Relaxed structures from a DFT study of these cases:
- the sublimation Nb4F20(s) → Nb4F20(g); molecular crystal, 1 formula unit per primitive cell
- the sublimation 1/4 Nb4F20(s) → NbF5(g); molecular crystal, 1 formula unit per primitive cell
- gaseous Nb4F20 in the saturated vapor over solid Nb4F20; molecular crystal, 1 formula unit per primitive cell
- gaseous NbF5 in the saturated vapor over solid Nb4F20; molecular crystal, 1 formula unit per primitive cell
- gaseous NbF5, the monomer of Nb4F20; 1 formula unit per primitive cell

They can include metastable forms, forms that only their symmetry keeps from distorting, and reference structures, such as a clean host or a free molecule. Many lattices were held, and may come from another functional.

The crystal (Nb4F20), relaxed in rev-vdW-DF2 with the lattice free:
{"group": "C2/m", "cell": {"a": 9.623, "b": 14.478, "c": 5.077, "beta": 96.93}, "sites": [["F", "4i", 0.1311, 0, 0.4376], ["F", "4i", 0.1591, 0.5, 0.9007], ["F", "8j", 0.1085, 0.185, 0.3276], ["F", "8j", 0.1198, 0.2872, 0.8733], ["F", "8j", 0.122, 0.0956, 0.8788], ["F", "8j", 0.1322, 0.4036, 0.3557], ["Nb", "4g", 0, 0.203, 0], ["Nb", "4i", 0.2401, 0.5, 0.2569]]}

A free molecule (20 F and 4 Nb atoms), relaxed in rev-vdW-DF2:
24
pbc="F F F"
F -0.582 -1.962 2.211
F -3.15 0.404 1.063
F -3.304 -2.288 1.756
F -2.423 -0.419 3.609
F 0.091 -3.118 -0.954
F -0.202 -2.407 -3.625
F -1.732 -0.352 -2.545
F -2.437 -3 -2.098
F 1.808 0.644 2.639
F 2.204 3.294 1.912
F -0.314 2.995 0.774
F 0.046 2.61 3.505
F 3.178 -0.495 -0.859
F 2.591 0.187 -3.489
F 3.435 2.138 -1.707
F 0.734 1.855 -2.283
F -1.55 -1.276 -0.118
F -0.642 0.597 1.746
F 0.705 -0.684 -1.669
F 1.542 1.281 0.128
Nb -2.084 -0.906 1.861
Nb -0.926 -1.944 -1.992
Nb 0.827 2.064 1.924
Nb 2.184 0.783 -1.79

A free molecule (20 F and 4 Nb atoms), relaxed in rev-vdW-DF2:
24
pbc="F F F"
F -0.43 -1.719 1.939
F -3.284 0.409 1.061
F -3.139 -2.303 1.684
F -2.307 -0.425 3.534
F -0.081 -3.15 -0.745
F -0.051 -2.719 -3.484
F -1.521 -0.47 -2.819
F -2.472 -2.981 -2.13
F 1.521 0.47 2.819
F 2.472 2.981 2.13
F 0.081 3.15 0.745
F 0.051 2.719 3.484
F 3.284 -0.409 -1.061
F 2.307 0.425 -3.534
F 3.139 2.303 -1.684
F 0.43 1.719 -1.939
F -1.633 -1.092 -0.282
F -0.778 0.84 1.621
F 0.778 -0.84 -1.621
F 1.633 1.092 0.282
Nb -2.051 -0.813 1.747
Nb -0.897 -2.027 -1.997
Nb 0.897 2.027 1.997
Nb 2.051 0.813 -1.747
